Relaxed surfaces of VFeSi2O6 (Pna21)

Miller indices refer to the conventional cell with roughly a = 5.2 Å, b = 9.2 Å, c = 9.3 Å. A slab's termination, or an adsorbate's site, needn't be the most stable one. Unless it was free, the lattice is the bulk crystal's, which may come from another functional.

A (010) slab (8 Fe, 48 O, 16 Si and 8 V atoms), relaxed in r2SCAN+U:
80
Lattice="-10.461 0 0 -5.2305 -9.2898 0 0 0 23.5843" pbc="T T F"
O -10.763 -5.817 5.991
O -5.53 -5.819 5.991
Fe -9.418 -4.504 6.194
Fe -4.187 -4.504 6.196
O -7.886 -3.417 6.17
O -2.656 -3.415 6.169
Si -10.784 -6.546 7.414
Si -5.553 -6.547 7.415
O -10.757 -8.146 7.509
O -5.523 -8.147 7.51
Si -7.261 -2.75 7.481
Si -2.031 -2.749 7.481
O -7.298 -1.142 7.519
O -2.068 -1.141 7.519
V -9.04 -0.029 7.58
V -3.813 -0.03 7.581
O -10.9 -3.224 7.806
O -5.669 -3.225 7.807
O -9.367 -5.938 8.047
O -4.137 -5.937 8.05
O -11.978 -5.966 8.404
O -6.748 -5.967 8.403
O -8.271 -3.286 8.717
O -3.041 -3.285 8.716
O -13.405 -8.095 9.006
O -8.175 -8.096 9.005
Si -13.413 -6.469 9.024
Si -8.182 -6.47 9.022
Si -9.822 -2.815 9.034
Si -4.592 -2.814 9.035
O -9.878 -1.187 9.081
O -4.649 -1.187 9.083
V -6.408 -0.008 9.091
V -1.178 -0.009 9.091
O -10.284 -3.539 10.386
O -5.055 -3.539 10.386
O -13.511 -5.777 10.46
O -8.283 -5.778 10.459
Fe -11.95 -4.559 10.452
Fe -6.722 -4.559 10.451
Fe -14.21 -9.207 10.63
Fe -8.98 -9.203 10.633
O -7.416 -1.131 10.624
O -2.189 -1.131 10.623
O -10.646 -8.183 10.699
O -5.413 -8.186 10.697
Si -5.877 -7.46 12.047
O -11.051 -5.83 12.003
O -5.819 -5.832 11.996
V -9.29 -4.654 11.992
V -4.06 -4.653 11.992
Si -11.107 -7.458 12.05
O -7.523 -3.451 12.078
O -2.295 -3.449 12.075
Si -7.516 -1.825 12.059
Si -2.287 -1.823 12.059
O -12.657 -7.93 12.371
O -7.428 -7.93 12.366
O -8.953 -1.324 12.674
O -3.722 -1.321 12.678
O -6.333 -1.295 13.037
O -1.101 -1.291 13.033
O -10.029 -7.868 13.277
O -4.802 -7.87 13.278
V -11.892 -4.672 13.504
V -6.652 -4.676 13.502
Si -13.669 -7.395 13.604
Si -8.436 -7.394 13.603
O -13.634 -5.787 13.566
O -8.397 -5.786 13.563
O -10.177 -3.502 13.573
O -4.941 -3.501 13.577
Si -10.147 -1.902 13.667
Si -4.916 -1.9 13.67
Fe -11.512 -9.147 14.89
Fe -6.274 -9.144 14.883
O -13.046 -8.062 14.916
O -7.81 -8.06 14.913
O -10.165 -1.173 15.09
O -4.937 -1.17 15.093

A (010) slab with CO added as an adsorbate (1 C, 8 Fe, 49 O, 16 Si and 8 V atoms), relaxed in r2SCAN+U with the first 24 atoms held:
82
Lattice="-10.461 0 0 -5.2305 -9.2898 0 0 0 23.5843" pbc="T T F"
O -10.763 -5.817 5.991
O -5.53 -5.819 5.991
Fe -9.418 -4.504 6.194
Fe -4.187 -4.504 6.196
O -7.886 -3.417 6.17
O -2.656 -3.415 6.169
Si -10.784 -6.546 7.414
Si -5.553 -6.547 7.415
O -10.757 -8.146 7.509
O -5.523 -8.147 7.51
Si -7.261 -2.75 7.481
Si -2.031 -2.749 7.481
O -7.298 -1.142 7.519
O -2.068 -1.141 7.519
V -9.04 -0.029 7.58
V -3.813 -0.03 7.581
O -10.9 -3.224 7.806
O -5.669 -3.225 7.807
O -9.367 -5.938 8.047
O -4.137 -5.937 8.05
O -11.978 -5.966 8.404
O -6.748 -5.967 8.403
O -8.271 -3.286 8.717
O -3.041 -3.285 8.716
O -13.413 -8.085 9.015
O -8.211 -8.094 9.021
Si -13.407 -6.456 9.036
Si -8.183 -6.468 9.029
Si -9.828 -2.83 9.034
Si -4.581 -2.807 9.026
O -9.929 -1.2 9.044
V -11.671 -9.269 9.124
O -4.676 -1.178 9.074
V -1.23 0 9.065
O -5.484 -7.964 10.381
Fe -6.697 -4.536 10.382
O -10.245 -3.558 10.397
O -5.018 -3.533 10.377
O -13.453 -5.789 10.497
O -8.252 -5.771 10.464
Fe -14.439 -9.19 10.553
Fe -9.076 -9.226 10.628
Fe -11.865 -4.623 10.587
O -2.273 -1.058 10.74
O -7.634 -1.011 10.669
O -10.674 -8.141 10.834
Si -5.743 -7.318 11.822
O -5.697 -5.701 11.937
V -9.169 -4.624 12.029
V -3.941 -4.54 12.001
O -7.423 -3.396 11.994
Si -7.275 -1.778 12.022
O -2.144 -3.369 12.142
O -10.913 -5.83 12.175
Si -2.052 -1.727 12.187
O -7.176 -7.87 12.329
Si -10.827 -7.459 12.288
O -5.761 -1.326 12.377
O -4.439 -7.845 12.695
O -11.019 -1.274 12.681
O -12.219 -7.972 13.028
O -8.351 -1.355 13.241
O -3.257 -1.289 13.231
O -9.595 -7.861 13.297
V -6.492 -4.546 13.468
Si -13.636 -7.307 13.608
Si -8.056 -7.323 13.62
O -13.522 -5.716 13.589
O -8.162 -5.711 13.561
V -11.757 -4.577 13.576
O -9.988 -3.48 13.642
O -4.779 -3.419 13.612
Si -4.784 -1.802 13.634
Si -9.896 -1.879 13.733
Fe -7.153 -0.209 14.763
O -7.222 -7.847 14.895
O -5.515 -1.149 14.913
O -13.799 -8.105 15.011
O -10.136 -1.209 15.158
Fe -5.575 -8.724 15.334
C -5.466 -8.192 17.341
O -5.433 -7.901 18.429

A (010) slab with CO added as an adsorbate (1 C, 8 Fe, 49 O, 16 Si and 8 V atoms), relaxed in r2SCAN+U with the first 24 atoms held:
82
Lattice="-10.461 0 0 -5.2305 -9.2898 0 0 0 23.5843" pbc="T T F"
O -10.763 -5.817 5.991
O -5.53 -5.819 5.991
Fe -9.418 -4.504 6.194
Fe -4.187 -4.504 6.196
O -7.886 -3.417 6.17
O -2.656 -3.415 6.169
Si -10.784 -6.546 7.414
Si -5.553 -6.547 7.415
O -10.757 -8.146 7.509
O -5.523 -8.147 7.51
Si -7.261 -2.75 7.481
Si -2.031 -2.749 7.481
O -7.298 -1.142 7.519
O -2.068 -1.141 7.519
V -9.04 -0.029 7.58
V -3.813 -0.03 7.581
O -10.9 -3.224 7.806
O -5.669 -3.225 7.807
O -9.367 -5.938 8.047
O -4.137 -5.937 8.05
O -11.978 -5.966 8.404
O -6.748 -5.967 8.403
O -8.271 -3.286 8.717
O -3.041 -3.285 8.716
O -13.411 -8.084 9.006
O -8.207 -8.096 9.024
Si -13.406 -6.454 9.035
Si -8.184 -6.47 9.028
Si -9.83 -2.838 9.033
Si -4.58 -2.804 9.028
O -9.933 -1.207 9.041
V -11.665 -9.265 9.12
O -4.675 -1.174 9.077
V -1.227 -0.004 9.078
Fe -6.696 -4.54 10.376
O -10.251 -3.564 10.394
O -5.018 -3.535 10.375
Fe -14.41 -9.217 10.522
O -5.447 -8.004 10.454
O -13.457 -5.798 10.5
O -8.258 -5.769 10.458
Fe -9.083 -9.21 10.647
Fe -11.867 -4.632 10.61
O -7.614 -1.031 10.639
O -2.29 -1.07 10.737
O -10.677 -8.106 10.837
Si -5.784 -7.327 11.865
O -5.714 -5.708 11.928
V -9.18 -4.629 12.018
V -3.951 -4.547 11.999
O -7.426 -3.403 11.984
Si -7.269 -1.786 12.004
O -10.952 -5.802 12.225
O -2.148 -3.385 12.154
Si -2.065 -1.74 12.184
O -7.249 -7.86 12.3
Si -10.867 -7.437 12.295
O -5.758 -1.328 12.359
O -11.027 -1.287 12.66
O -4.588 -7.817 12.915
O -12.284 -7.977 12.975
O -8.358 -1.348 13.2
O -3.27 -1.294 13.224
O -9.649 -7.848 13.32
V -6.513 -4.556 13.47
Si -13.645 -7.29 13.647
Si -8.102 -7.316 13.622
O -13.51 -5.707 13.572
O -8.193 -5.704 13.551
O -9.979 -3.487 13.61
O -4.798 -3.427 13.598
Si -4.796 -1.81 13.624
V -11.778 -4.51 13.67
Si -9.893 -1.885 13.709
Fe -7.171 -0.228 14.792
O -7.23 -7.827 14.872
O -5.536 -1.165 14.899
Fe -5.52 -8.677 14.99
O -13.76 -8.087 15.054
O -10.107 -1.188 15.123
C -2.061 -3.491 15.318
O -2.483 -3.01 16.253

A (010) slab with H2O added as an adsorbate (8 Fe, 2 H, 49 O, 16 Si and 8 V atoms), relaxed in r2SCAN+U with the first 24 atoms held:
83
Lattice="-10.461 0 0 -5.2305 -9.2898 0 0 0 23.5843" pbc="T T F"
O -10.763 -5.817 5.991
O -5.53 -5.819 5.991
Fe -9.418 -4.504 6.194
Fe -4.187 -4.504 6.196
O -7.886 -3.417 6.17
O -2.656 -3.415 6.169
Si -10.784 -6.546 7.414
Si -5.553 -6.547 7.415
O -10.757 -8.146 7.509
O -5.523 -8.147 7.51
Si -7.261 -2.75 7.481
Si -2.031 -2.749 7.481
O -7.298 -1.142 7.519
O -2.068 -1.141 7.519
V -9.04 -0.029 7.58
V -3.813 -0.03 7.581
O -10.9 -3.224 7.806
O -5.669 -3.225 7.807
O -9.367 -5.938 8.047
O -4.137 -5.937 8.05
O -11.978 -5.966 8.404
O -6.748 -5.967 8.403
O -8.271 -3.286 8.717
O -3.041 -3.285 8.716
O -13.412 -8.085 9.008
O -8.205 -8.094 9.02
Si -13.407 -6.454 9.037
Si -8.182 -6.467 9.026
Si -9.83 -2.839 9.033
Si -4.581 -2.805 9.03
O -9.933 -1.208 9.037
V -11.668 -9.268 9.123
O -4.677 -1.175 9.077
V -1.225 -0.001 9.073
Fe -6.705 -4.527 10.392
O -10.246 -3.563 10.393
O -5.02 -3.531 10.381
Fe -14.423 -9.218 10.514
O -5.449 -7.994 10.46
O -13.464 -5.803 10.503
O -8.254 -5.769 10.459
Fe -9.073 -9.205 10.64
Fe -11.862 -4.639 10.601
O -2.285 -1.067 10.707
O -7.629 -1.027 10.665
O -10.686 -8.135 10.837
Si -5.794 -7.321 11.87
O -5.717 -5.704 11.938
V -9.179 -4.631 12.018
V -3.946 -4.549 12.015
O -7.427 -3.39 12.012
Si -7.283 -1.773 12.032
O -2.146 -3.39 12.123
Si -2.049 -1.756 12.143
O -10.949 -5.811 12.176
O -7.259 -7.862 12.299
Si -10.875 -7.433 12.28
O -5.774 -1.31 12.389
O -10.997 -1.301 12.589
O -4.615 -7.814 12.946
O -12.297 -7.964 12.974
O -8.358 -1.326 13.249
O -3.248 -1.288 13.192
O -9.662 -7.842 13.319
V -6.504 -4.551 13.48
Si -8.114 -7.316 13.619
O -13.545 -5.703 13.63
O -8.183 -5.704 13.556
O -9.944 -3.486 13.614
O -4.782 -3.408 13.624
Si -4.771 -1.792 13.616
Si -13.659 -7.285 13.663
V -11.755 -4.52 13.681
Si -9.901 -1.891 13.681
Fe -7.079 -0.172 14.766
O -7.252 -7.846 14.872
O -5.455 -1.127 14.916
Fe -5.526 -8.662 14.951
O -13.761 -8.131 15.051
O -10.287 -1.247 15.1
O -12.251 -3.282 15.359
H -2.705 -3.001 15.468
H -11.672 -2.495 15.473

A (010) slab (8 Fe, 48 O, 16 Si and 8 V atoms), relaxed in r2SCAN+U with the first 24 atoms held:
80
Lattice="-10.461 0 0 -5.2305 -9.2898 0 0 0 23.5843" pbc="T T F"
O -10.763 -5.817 5.991
O -5.53 -5.819 5.991
Fe -9.418 -4.504 6.194
Fe -4.187 -4.504 6.196
O -7.886 -3.417 6.17
O -2.656 -3.415 6.169
Si -10.784 -6.546 7.414
Si -5.553 -6.547 7.415
O -10.757 -8.146 7.509
O -5.523 -8.147 7.51
Si -7.261 -2.75 7.481
Si -2.031 -2.749 7.481
O -7.298 -1.142 7.519
O -2.068 -1.141 7.519
V -9.04 -0.029 7.58
V -3.813 -0.03 7.581
O -10.9 -3.224 7.806
O -5.669 -3.225 7.807
O -9.367 -5.938 8.047
O -4.137 -5.937 8.05
O -11.978 -5.966 8.404
O -6.748 -5.967 8.403
O -8.271 -3.286 8.717
O -3.041 -3.285 8.716
O -13.411 -8.086 9.007
O -8.205 -8.094 9.023
Si -13.407 -6.456 9.035
Si -8.184 -6.467 9.029
Si -9.829 -2.836 9.033
Si -4.581 -2.806 9.028
O -9.931 -1.205 9.04
V -11.665 -9.27 9.12
O -4.674 -1.177 9.076
V -1.225 -0.001 9.078
Fe -6.699 -4.538 10.386
O -10.253 -3.557 10.394
O -5.018 -3.537 10.376
Fe -14.406 -9.22 10.525
O -5.442 -8.007 10.467
O -13.461 -5.799 10.499
O -8.26 -5.765 10.459
Fe -9.075 -9.215 10.639
Fe -11.876 -4.62 10.587
O -7.615 -1.036 10.647
O -2.281 -1.066 10.73
O -10.682 -8.137 10.824
Si -5.787 -7.329 11.876
O -5.718 -5.71 11.935
V -9.185 -4.62 12.021
V -3.954 -4.55 12.003
O -7.425 -3.402 11.996
Si -7.27 -1.785 12.015
O -2.156 -3.378 12.141
O -10.936 -5.823 12.164
Si -2.061 -1.737 12.177
O -7.255 -7.861 12.303
Si -10.873 -7.454 12.274
O -5.759 -1.325 12.369
O -11.021 -1.289 12.654
O -4.602 -7.813 12.943
O -12.298 -7.968 12.953
O -8.355 -1.347 13.215
O -3.263 -1.294 13.222
O -9.66 -7.85 13.312
O -8.202 -5.701 13.549
V -6.514 -4.558 13.478
Si -8.114 -7.313 13.62
O -13.524 -5.701 13.601
V -11.754 -4.57 13.586
O -9.989 -3.478 13.642
O -4.796 -3.426 13.601
Si -4.789 -1.81 13.628
Si -13.648 -7.288 13.658
Si -9.895 -1.877 13.72
Fe -7.155 -0.221 14.799
O -7.251 -7.821 14.877
O -5.521 -1.161 14.906
Fe -5.539 -8.667 14.989
O -13.736 -8.086 15.063
O -10.122 -1.169 15.125
